Relaxed point defects in BC9O2F6 (P21/c)

Each is one defect in a periodic cell, named by the atoms that it adds and removes. Nearby atoms may have rearranged, and its site needn't be the most stable one. Unless it was free, the lattice is the bulk crystal's, which may come from another functional.

One interstitial C atom (B8C73F48O16, charge +2), loosely relaxed in r2SCAN+rVV10:
145
Lattice="-5.5082 0 9.6876 -6.3616 0 -9.5873 0 -13.6601 0" pbc="T T T"
F -6.348 -4.583 -8.814
C -5.753 -7.924 -8.549
B -6.081 -11.987 -8.031
F -5.516 -10.816 -7.6
O -5.357 -13.135 -7.381
C -6.057 -7.661 -7.212
F -6.244 -2.457 -7.16
C -7.427 -2.014 -6.756
C -7.28 -8.174 -6.677
F -7.974 -5.258 -6.713
C -5.214 -6.837 -6.388
C -7.763 -2.286 -5.435
C -7.596 -7.947 -5.293
F -4.889 -0.783 -5.209
C -5.572 -6.585 -5.043
C -8.972 -1.835 -4.932
F -5.583 -10.733 -4.758
O -8.676 -8.463 -4.792
O -3.59 -5.356 -4.715
F -6.932 -2.977 -4.666
C -3.506 -11.805 -4.483
C -6.736 -7.157 -4.49
F -7.425 -12.953 -4.24
C -4.695 -5.832 -4.228
C -4.725 -11.382 -3.982
C -8.562 -12.576 -3.654
C -2.622 -12.504 -3.667
F -9.309 -2.07 -3.669
F -3.176 -2.116 -3.723
B -2.817 -8.524 -3.406
B -8.868 -8.559 -3.303
F -4.159 -8.447 -3.133
C -7.096 -6.898 -3.147
F -2.242 -9.693 -2.974
F -8.272 -9.72 -2.873
O -2.104 -7.375 -2.775
C -5.009 -5.595 -2.848
C -5.046 -11.641 -2.654
F -8.779 -4.424 -2.672
O -8.18 -7.402 -2.64
F -2.958 -4.453 -2.418
C -8.853 -12.882 -2.319
C -2.928 -12.79 -2.334
F -6.252 -11.26 -2.255
C -6.252 -6.068 -2.328
C -9.963 -4.79 -2.213
O -6.932 -0.567 -2.051
C -4.143 -4.886 -2.008
C -10.066 -12.377 -1.761
C -4.162 -12.308 -1.801
F -6.719 -2.881 -1.847
F -4.848 -1.572 -1.66
C -2.092 -13.626 -1.518
F -10.857 -1.552 -1.549
C -8.007 -0.074 -1.53
B -6.184 -1.702 -1.399
F -5.915 -8.951 -1.096
C -6.575 -5.746 -1.007
C -10.281 -4.384 -0.906
C -4.484 -4.596 -0.691
F -1.589 -6.09 -0.603
F -7.74 -6.095 -0.452
C -10.351 -12.609 -0.371
C -4.467 -12.527 -0.412
C -11.491 -4.875 -0.362
C -9.442 -3.362 -0.321
C -5.704 -5.025 -0.196
C -8.359 -0.359 -0.175
C -2.453 -0.244 -0.183
F -8.289 -9.806 -0.042
F -2.276 -9.83 -0.036
O -5.538 -11.995 0.094
F -3.658 -3.894 0.069
O -6.378 -1.614 0.097
O -0.52 -1.557 0.097
O -11.398 -12.067 0.16
C -6.215 -8.708 0.172
C -0.256 -8.651 0.226
C -9.486 -13.426 0.409
C -3.612 -13.324 0.38
F -4.165 -7.652 0.371
F -10.133 -7.495 0.563
C -7.46 -1.135 0.618
C -1.602 -1.047 0.607
C -7.421 -9.135 0.704
C -1.45 -9.134 0.734
F -9.899 -2.982 0.842
C -5.31 -8.006 0.962
F -6.058 -4.748 1.051
B -5.765 -11.956 1.582
C -3.984 -13.611 1.709
F -7.119 -12.051 1.793
F -1.058 -12.087 1.818
C -9.816 -0.009 1.771
C -7.712 -8.867 2.037
C -7.74 -1.345 2.013
C -1.92 -1.293 1.988
F -5.215 -10.8 2.081
C -1.776 -8.885 2.063
O -5.075 -13.122 2.219
C -5.592 -7.698 2.295
F -5.689 -2.491 2.412
F -8.89 -9.293 2.474
F -2.958 -9.335 2.467
O -3.664 -6.354 2.538
C -3.152 -0.799 2.52
C -8.959 -0.846 2.569
O -9.641 -6.325 2.795
F -3.555 -4.034 2.805
C -6.863 -2.053 2.842
C -6.818 -8.172 2.858
C -4.725 -6.864 3.086
F -9.558 -4.019 3.135
F -7.608 -5.228 3.19
B -2.944 -5.204 3.185
B -8.943 -5.197 3.492
C -3.471 -1.106 3.845
F -8.684 -11.558 3.945
F -2.774 -11.596 3.877
C -9.254 -1.148 3.899
C -7.17 -2.315 4.176
C -7.091 -7.946 4.252
C -5.048 -6.596 4.434
F -4.619 -0.714 4.411
O -3.076 -5.328 4.675
C -8.368 -1.868 4.704
O -8.156 -8.453 4.783
F -5.131 -10.712 4.922
F -6.32 -3.004 4.925
C -6.202 -7.162 5.031
C -3.086 -11.848 5.139
C -4.16 -5.819 5.198
F -6.976 -12.871 5.455
C -4.282 -11.4 5.669
C -6.538 -6.884 6.365
F -3.849 -8.507 6.545
C -4.461 -5.552 6.579
C -4.583 -11.663 7.006
C -5.68 -6.025 7.155
F -5.752 -11.227 7.445
O -6.524 -0.477 7.649
F -6.414 -2.797 7.848
B -5.847 -1.628 8.297
C -5.977 -5.678 8.478
F -5.441 -8.862 8.646

One interstitial C atom (B8C73F48O16), loosely relaxed in r2SCAN+rVV10:
145
Lattice="-5.5082 0 9.6876 -6.3616 0 -9.5873 0 -13.6601 0" pbc="T T T"
C -5.907 -7.902 -8.665
F -6.53 -4.688 -8.728
B -6.123 -11.955 -8.04
F -5.546 -10.792 -7.582
O -5.435 -13.119 -7.402
C -6.102 -7.629 -7.296
F -6.127 -2.474 -7.227
C -7.311 -2.047 -6.799
C -7.302 -8.167 -6.708
C -5.25 -6.785 -6.502
F -8.002 -5.168 -6.539
C -7.612 -2.319 -5.473
C -7.582 -7.929 -5.324
C -5.593 -6.499 -5.178
F -4.942 -0.714 -5.212
C -8.81 -1.872 -4.941
O -8.647 -8.467 -4.797
O -3.779 -4.95 -4.801
F -5.632 -10.776 -4.683
F -6.755 -3.002 -4.716
C -6.733 -7.099 -4.566
C -3.551 -11.844 -4.441
C -4.774 -5.621 -4.355
F -7.428 -12.942 -4.22
C -4.759 -11.417 -3.914
F -9.106 -2.096 -3.667
F -3.183 -1.958 -3.704
C -8.564 -12.542 -3.631
C -2.637 -12.509 -3.64
B -2.942 -8.502 -3.457
B -8.842 -8.522 -3.322
F -4.306 -8.384 -3.319
C -7.107 -6.818 -3.236
C -5.085 -5.439 -2.956
O -2.287 -7.303 -2.855
F -8.233 -9.656 -2.836
F -2.44 -9.63 -2.847
O -8.172 -7.333 -2.705
C -5.048 -11.671 -2.583
F -8.904 -4.414 -2.472
F -3.029 -4.302 -2.493
C -6.29 -5.963 -2.414
C -8.853 -12.822 -2.295
C -2.912 -12.802 -2.304
F -6.244 -11.274 -2.155
C -10.119 -4.802 -2.091
C -4.215 -4.75 -2.102
O -6.921 -0.5 -2.021
C -4.15 -12.348 -1.753
F -6.862 -2.822 -1.826
C -10.076 -12.324 -1.745
F -4.906 -1.641 -1.666
F -10.819 -1.614 -1.635
C -2.044 -13.632 -1.509
C -8.003 0 -1.489
B -6.249 -1.668 -1.382
F -5.77 -8.878 -1.083
C -6.597 -5.707 -1.08
C -10.47 -4.517 -0.783
C -4.526 -4.532 -0.764
F -1.838 -6.049 -0.648
F -7.73 -6.121 -0.513
C -10.373 -12.552 -0.354
C -4.445 -12.604 -0.367
C -5.725 -4.999 -0.256
C -8.354 -0.275 -0.158
C -2.396 -0.283 -0.186
F -8.052 -9.968 -0.04
F -2.455 -9.874 0.038
F -9.633 -3.857 0.011
F -3.68 -3.867 0.013
O -6.415 -1.594 0.104
O -0.432 -1.564 0.059
O -5.531 -12.104 0.154
O -11.446 -12.018 0.16
C -6.067 -8.726 0.205
C -0.44 -8.658 0.182
F -10.408 -7.417 0.288
C -3.57 -13.392 0.398
C -9.515 -13.349 0.42
F -4.11 -7.516 0.423
C -7.491 -1.067 0.618
C -1.523 -1.073 0.579
C -7.219 -9.281 0.736
C -1.589 -9.169 0.759
C -5.216 -7.991 1.016
F -6.047 -4.789 1.013
B -5.676 -12.04 1.645
C -3.916 -0.032 1.725
C -9.865 -13.622 1.752
F -1.108 -12.022 1.811
F -7.014 -12.062 1.947
O -8.74 -6.89 1.923
C -7.784 -1.288 2.01
C -1.825 -1.337 1.962
F -5.038 -10.902 2.085
C -7.513 -9.1 2.078
C -1.837 -8.9 2.092
O -5.006 -13.219 2.263
C -5.507 -7.753 2.361
F -5.727 -2.432 2.423
F -8.661 -9.614 2.49
C -3.053 -0.866 2.52
F -3.003 -9.339 2.56
O -3.633 -6.336 2.649
C -9.01 -0.797 2.558
C -9.42 -6.28 2.745
F -3.602 -4.008 2.813
F -9.454 -3.81 2.844
C -6.685 -8.341 2.915
C -6.899 -1.969 2.851
C -4.706 -6.869 3.167
B -2.993 -5.148 3.29
B -8.869 -4.934 3.413
F -7.486 -4.86 3.428
F -2.777 -11.613 3.881
C -3.339 -1.164 3.853
C -9.297 -1.078 3.894
F -8.777 -11.638 3.968
C -7.184 -2.183 4.191
C -7.051 -8.047 4.275
C -5.093 -6.581 4.486
F -4.472 -0.775 4.452
C -8.394 -1.746 4.706
O -8.138 -8.571 4.768
O -3.195 -5.207 4.772
F -5.136 -10.705 4.907
C -6.26 -7.174 5.042
F -6.318 -2.818 4.971
C -3.084 -11.835 5.154
C -4.274 -5.751 5.265
F -6.998 -12.865 5.453
C -4.285 -11.378 5.674
C -6.681 -6.835 6.337
F -3.825 -8.475 6.537
C -4.616 -5.5 6.641
C -4.59 -11.628 7.003
C -5.865 -5.972 7.153
F -5.778 -11.196 7.419
O -6.459 -0.439 7.641
F -6.441 -2.76 7.813
B -5.794 -1.625 8.255
C -6.196 -5.656 8.472
F -5.71 -8.849 8.577
C -5.337 -4.937 9.287

One interstitial C atom (B8C73F48O16, charge -2), loosely relaxed in r2SCAN+rVV10:
145
Lattice="-5.5082 0 9.6876 -6.3616 0 -9.5873 0 -13.6601 0" pbc="T T T"
F -6.668 -4.6 -8.468
C -5.95 -8.176 -8.425
B -5.981 -12.034 -8.31
F -5.337 -10.886 -7.891
O -5.328 -13.198 -7.65
F -5.99 -2.341 -7.391
C -6.214 -7.751 -7.102
C -7.195 -1.95 -6.977
C -7.465 -8.188 -6.538
C -5.346 -6.92 -6.326
F -8.083 -5.161 -6.27
C -7.502 -2.211 -5.657
F -4.785 -0.712 -5.418
C -7.721 -7.96 -5.153
C -8.719 -1.781 -5.143
C -5.629 -6.691 -4.961
F -5.409 -10.686 -4.938
F -6.65 -2.869 -4.878
C -3.368 -11.835 -4.678
O -8.82 -8.45 -4.627
O -3.586 -5.489 -4.552
F -7.206 -12.915 -4.408
C -6.811 -7.226 -4.365
C -4.572 -11.373 -4.16
C -4.75 -5.925 -4.13
F -9.03 -2.053 -3.878
F -3.046 -2.02 -3.93
C -8.369 -12.551 -3.84
B -2.912 -8.598 -3.155
B -8.947 -8.545 -3.145
C -7.181 -6.922 -3.037
F -4.257 -8.595 -2.869
C -4.887 -11.622 -2.838
C -5.095 -5.643 -2.775
F -2.294 -9.764 -2.743
F -8.292 -9.695 -2.723
C -8.685 -12.871 -2.514
C -2.795 -12.832 -2.539
O -8.309 -7.37 -2.522
O -2.252 -7.448 -2.484
F -6.062 -11.155 -2.417
F -3.055 -4.441 -2.319
C -6.344 -6.097 -2.237
F -9.04 -4.234 -2.219
O -6.74 -0.529 -2.226
C -9.926 -12.394 -1.979
C -4.029 -12.344 -1.996
F -6.733 -2.852 -2.026
C -4.245 -4.904 -1.925
F -10.756 -1.7 -1.852
F -4.751 -1.707 -1.869
C -10.21 -4.726 -1.809
C -7.844 -0.045 -1.708
C -1.951 -0.001 -1.737
B -6.095 -1.709 -1.585
C -6.676 -5.753 -0.918
C -0.702 -5.723 -0.887
F -5.897 -8.895 -0.776
C -10.247 -12.643 -0.605
C -4.346 -12.599 -0.623
C -4.59 -4.609 -0.623
C -10.587 -4.399 -0.521
F -7.841 -6.109 -0.362
C -8.208 -0.329 -0.383
C -2.301 -0.28 -0.407
F -1.843 -6.142 -0.316
O -11.35 -12.146 -0.103
O -5.457 -12.118 -0.118
C -5.815 -5.032 -0.118
O -6.254 -1.626 -0.101
O -0.347 -1.582 -0.145
C -11.772 -4.91 -0.007
C -9.385 -13.422 0.184
C -3.478 -13.376 0.163
F -8.224 -9.833 0.218
F -2.679 -9.794 0.171
F -3.76 -3.911 0.158
F -9.832 -3.58 0.205
C -0.537 -8.823 0.4
C -7.343 -1.106 0.408
C -1.433 -1.06 0.375
C -6.236 -8.615 0.479
F -10.251 -8.142 0.678
F -4.247 -7.457 0.695
C -1.78 -9.153 0.925
C -7.432 -9.095 0.991
F -6.152 -4.753 1.142
C -5.389 -7.864 1.273
B -5.615 -12.028 1.361
C -3.822 -13.65 1.497
O -9.712 -5.954 1.528
C -9.733 -0.025 1.52
F -0.961 -12.026 1.582
F -6.958 -12.069 1.658
F -5.025 -10.855 1.793
C -7.637 -1.314 1.793
C -1.723 -1.277 1.76
O -4.929 -13.172 2.019
C -2.039 -8.854 2.24
F -5.553 -2.396 2.223
C -7.765 -8.827 2.306
C -8.866 -0.818 2.341
C -2.958 -0.793 2.309
C -5.692 -7.579 2.608
C -6.745 -1.975 2.646
F -8.943 -9.277 2.732
F -3.247 -9.197 2.7
C -9.794 -6.094 2.754
O -3.748 -6.266 2.919
C -6.909 -8.104 3.148
F -3.663 -3.956 3.17
C -4.84 -6.77 3.436
F -7.594 -5.05 3.426
B -3.065 -5.129 3.596
F -9.537 -3.815 3.569
F -8.568 -11.62 3.733
F -2.544 -11.582 3.678
B -8.96 -5.1 3.702
C -9.137 -1.076 3.689
C -3.241 -1.079 3.651
C -7.033 -2.197 3.977
F -4.393 -0.707 4.235
C -7.201 -7.92 4.543
C -8.243 -1.756 4.493
F -4.932 -10.724 4.668
C -5.185 -6.538 4.776
F -6.175 -2.849 4.758
C -2.874 -11.838 4.943
O -8.259 -8.495 5.052
O -3.238 -5.234 5.073
F -6.842 -12.899 5.24
C -6.344 -7.142 5.338
C -4.093 -11.405 5.447
C -4.328 -5.757 5.574
C -8 -12.532 5.816
C -6.69 -6.909 6.678
C -4.422 -11.678 6.761
F -3.928 -8.575 6.756
C -4.655 -5.518 6.949
F -5.61 -11.237 7.168
O -6.364 -0.494 7.421
C -5.872 -6.052 7.485
F -6.399 -2.816 7.64
B -5.732 -1.677 8.056
F -5.744 -9.192 8.844

One interstitial C atom (B8C73F48O16, charge -1, atomic moments summing to 0.6 μB), loosely relaxed in r2SCAN+rVV10:
145
Lattice="-5.5082 0 9.6876 -6.3616 0 -9.5873 0 -13.6601 0" pbc="T T T"
C -5.902 -7.892 -8.669
F -6.542 -4.687 -8.733
B -6.128 -11.966 -8.039
F -5.543 -10.811 -7.577
O -5.445 -13.136 -7.406
C -6.096 -7.618 -7.298
F -6.128 -2.48 -7.225
C -7.311 -2.051 -6.797
C -7.299 -8.155 -6.713
C -5.236 -6.783 -6.508
F -8.017 -5.137 -6.547
C -7.616 -2.316 -5.472
C -7.574 -7.912 -5.334
C -5.586 -6.476 -5.177
F -4.946 -0.718 -5.213
C -8.815 -1.867 -4.94
O -8.646 -8.457 -4.808
O -3.755 -4.949 -4.797
F -5.632 -10.78 -4.684
F -6.76 -2.995 -4.713
C -6.734 -7.079 -4.572
C -3.549 -11.85 -4.439
C -4.784 -5.615 -4.35
F -7.428 -12.939 -4.218
C -4.758 -11.418 -3.914
F -9.111 -2.087 -3.664
F -3.187 -1.961 -3.703
C -8.565 -12.538 -3.628
C -2.636 -12.513 -3.639
B -2.927 -8.52 -3.464
B -8.834 -8.508 -3.336
F -4.291 -8.437 -3.31
C -7.108 -6.811 -3.236
C -5.087 -5.441 -2.959
F -8.23 -9.657 -2.852
F -2.403 -9.652 -2.867
O -2.282 -7.322 -2.857
O -8.195 -7.326 -2.715
C -5.046 -11.667 -2.583
F -8.91 -4.411 -2.47
F -3.023 -4.308 -2.477
C -6.295 -5.975 -2.414
C -8.853 -12.817 -2.29
C -2.91 -12.803 -2.301
F -6.243 -11.27 -2.154
C -10.122 -4.809 -2.088
C -4.219 -4.757 -2.091
O -6.915 -0.483 -2.013
C -4.148 -12.344 -1.751
F -6.868 -2.801 -1.827
C -10.077 -12.32 -1.742
F -4.905 -1.625 -1.664
F -10.816 -1.606 -1.629
C -8.003 -13.651 -1.484
C -2.044 -13.628 -1.505
B -6.247 -1.657 -1.378
F -5.762 -8.874 -1.087
C -6.6 -5.72 -1.069
C -10.476 -4.524 -0.781
C -4.534 -4.548 -0.763
F -1.842 -6.063 -0.65
F -7.743 -6.138 -0.514
C -10.376 -12.554 -0.353
C -4.443 -12.602 -0.369
C -5.737 -5.019 -0.25
C -8.354 -0.274 -0.156
C -2.395 -0.282 -0.184
F -8.045 -9.964 -0.048
F -2.449 -9.878 0.027
F -9.643 -3.856 0.011
F -3.688 -3.885 0.027
O -6.412 -1.583 0.109
O -0.429 -1.559 0.065
O -5.533 -12.107 0.152
O -11.453 -12.027 0.16
C -6.062 -8.716 0.2
C -0.43 -8.65 0.185
F -10.403 -7.392 0.281
C -9.519 -13.352 0.422
C -3.572 -13.392 0.398
F -4.102 -7.51 0.423
C -7.493 -1.066 0.624
C -1.525 -1.073 0.585
C -7.213 -9.273 0.729
C -1.584 -9.166 0.757
C -5.213 -7.98 1.011
F -6.053 -4.8 1.026
B -5.677 -12.043 1.641
C -3.917 -0.035 1.724
C -9.869 -13.633 1.752
F -1.112 -12.035 1.817
F -7.016 -12.065 1.945
O -8.73 -6.873 1.926
C -7.787 -1.295 2.012
C -1.827 -1.341 1.965
F -5.041 -10.907 2.086
C -7.509 -9.097 2.07
C -1.831 -8.894 2.08
O -5.012 -13.223 2.26
C -5.505 -7.744 2.356
F -5.729 -2.436 2.424
F -8.654 -9.623 2.483
C -3.057 -0.864 2.518
F -3.003 -9.333 2.551
O -3.638 -6.319 2.646
C -9.016 -0.805 2.557
C -9.42 -6.276 2.749
F -3.622 -3.991 2.829
F -9.427 -3.804 2.841
C -6.683 -8.337 2.906
C -6.903 -1.978 2.852
C -4.708 -6.86 3.163
B -3.004 -5.134 3.293
B -8.863 -4.941 3.439
F -7.467 -4.858 3.423
F -2.781 -11.614 3.884
C -3.341 -1.161 3.854
C -9.301 -1.086 3.895
F -8.777 -11.647 3.969
C -7.19 -2.192 4.19
C -7.047 -8.048 4.266
C -5.094 -6.58 4.483
F -4.477 -0.771 4.451
C -8.4 -1.755 4.706
O -8.131 -8.579 4.759
O -3.202 -5.202 4.774
F -5.139 -10.707 4.91
C -6.261 -7.176 5.039
F -6.322 -2.822 4.971
C -3.085 -11.832 5.158
C -4.278 -5.754 5.268
F -6.995 -12.871 5.455
C -4.285 -11.375 5.679
C -6.68 -6.844 6.336
F -3.826 -8.493 6.519
C -4.616 -5.508 6.644
C -4.591 -11.623 7.007
C -5.865 -5.983 7.154
F -5.78 -11.194 7.423
O -6.452 -0.432 7.648
F -6.436 -2.751 7.816
B -5.793 -1.618 8.263
C -6.201 -5.669 8.473
F -5.703 -8.843 8.574
C -5.343 -4.946 9.285

One interstitial C atom (B8C73F48O16, charge +1, atomic moments summing to 0.7 μB), loosely relaxed in r2SCAN+rVV10:
145
Lattice="-5.5082 0 9.6876 -6.3616 0 -9.5873 0 -13.6601 0" pbc="T T T"
C -5.902 -7.918 -8.658
F -6.523 -4.694 -8.725
B -6.126 -11.95 -8.04
F -5.548 -10.789 -7.584
O -5.434 -13.115 -7.402
C -6.102 -7.644 -7.292
F -6.128 -2.478 -7.221
C -7.311 -2.05 -6.794
C -7.307 -8.172 -6.709
C -5.247 -6.811 -6.491
F -8 -5.175 -6.541
C -7.614 -2.321 -5.466
C -7.584 -7.929 -5.325
C -5.594 -6.508 -5.17
F -4.947 -0.716 -5.212
C -8.812 -1.873 -4.935
O -8.648 -8.46 -4.796
O -3.778 -4.959 -4.794
F -5.63 -10.776 -4.687
F -6.757 -3.004 -4.712
C -6.736 -7.099 -4.561
C -3.548 -11.841 -4.449
C -4.779 -5.625 -4.347
F -7.427 -12.937 -4.221
C -4.757 -11.418 -3.921
F -9.111 -2.097 -3.662
F -3.189 -1.959 -3.697
C -8.563 -12.541 -3.636
C -2.633 -12.506 -3.644
B -2.943 -8.503 -3.458
B -8.847 -8.522 -3.319
F -4.304 -8.373 -3.324
C -7.109 -6.817 -3.228
C -5.085 -5.435 -2.954
F -2.441 -9.629 -2.853
O -2.278 -7.304 -2.858
F -8.239 -9.655 -2.837
O -8.17 -7.334 -2.698
C -5.048 -11.67 -2.587
F -8.903 -4.411 -2.475
F -3.029 -4.298 -2.499
C -6.29 -5.959 -2.409
C -8.856 -12.821 -2.3
C -2.91 -12.8 -2.307
F -6.242 -11.274 -2.158
C -10.116 -4.799 -2.093
C -4.212 -4.742 -2.103
O -6.929 -0.503 -2.02
C -4.147 -12.345 -1.756
F -6.856 -2.824 -1.825
C -10.078 -12.322 -1.75
F -4.906 -1.631 -1.655
F -10.817 -1.613 -1.627
C -2.044 -13.63 -1.512
C -8.008 0 -1.494
B -6.249 -1.669 -1.38
F -5.772 -8.879 -1.09
C -6.597 -5.702 -1.077
C -10.466 -4.516 -0.781
C -4.521 -4.521 -0.763
F -1.834 -6.05 -0.649
F -7.726 -6.117 -0.506
C -4.442 -12.597 -0.371
C -10.376 -12.547 -0.359
C -5.719 -4.991 -0.257
C -8.361 -0.275 -0.157
C -2.397 -0.281 -0.183
F -8.058 -9.971 -0.047
F -2.451 -9.877 0.031
F -9.628 -3.857 0.011
F -3.673 -3.857 0.009
O -6.425 -1.597 0.108
O -0.436 -1.567 0.064
O -5.524 -12.098 0.151
O -11.443 -12.013 0.157
C -6.071 -8.729 0.196
C -0.436 -8.663 0.18
F -10.384 -7.442 0.312
C -3.565 -13.389 0.398
C -9.515 -13.349 0.419
F -4.113 -7.517 0.417
C -7.496 -1.07 0.624
C -1.522 -1.075 0.586
C -7.225 -9.281 0.724
C -1.588 -9.172 0.754
C -5.217 -7.994 1.007
F -6.043 -4.785 1.011
B -5.678 -12.035 1.644
C -3.913 -0.029 1.729
C -9.867 -13.621 1.757
F -1.11 -12.021 1.805
F -7.017 -12.067 1.937
O -8.732 -6.833 1.916
C -7.788 -1.288 2.016
C -1.825 -1.338 1.968
F -5.049 -10.894 2.086
C -7.519 -9.095 2.069
C -1.839 -8.905 2.089
O -5.001 -13.213 2.263
C -5.509 -7.756 2.354
F -5.732 -2.433 2.428
F -8.672 -9.599 2.48
C -3.053 -0.864 2.524
F -3.002 -9.347 2.554
O -3.636 -6.336 2.642
C -9.014 -0.797 2.562
C -9.438 -6.299 2.756
F -3.599 -4.009 2.807
F -9.452 -3.835 2.841
C -6.687 -8.342 2.908
C -6.901 -1.969 2.857
C -4.705 -6.873 3.158
B -2.99 -5.147 3.281
B -8.87 -4.93 3.441
F -7.494 -4.892 3.433
F -2.776 -11.611 3.877
C -3.341 -1.165 3.857
C -9.302 -1.078 3.899
F -8.771 -11.632 3.962
C -7.188 -2.183 4.199
C -7.048 -8.051 4.27
C -5.091 -6.587 4.482
F -4.475 -0.779 4.451
C -8.398 -1.747 4.714
O -8.135 -8.566 4.763
O -3.2 -5.207 4.768
F -5.137 -10.7 4.903
C -6.251 -7.179 5.04
F -6.323 -2.822 4.976
C -3.086 -11.832 5.148
C -4.272 -5.75 5.265
F -6.994 -12.859 5.453
C -4.286 -11.375 5.667
C -6.674 -6.836 6.34
F -3.828 -8.464 6.538
C -4.612 -5.498 6.64
C -4.591 -11.624 6.999
C -5.859 -5.972 7.154
F -5.777 -11.192 7.415
O -6.462 -0.443 7.642
F -6.438 -2.763 7.816
B -5.793 -1.629 8.258
C -6.193 -5.658 8.474
F -5.701 -8.851 8.576
C -5.331 -4.939 9.289
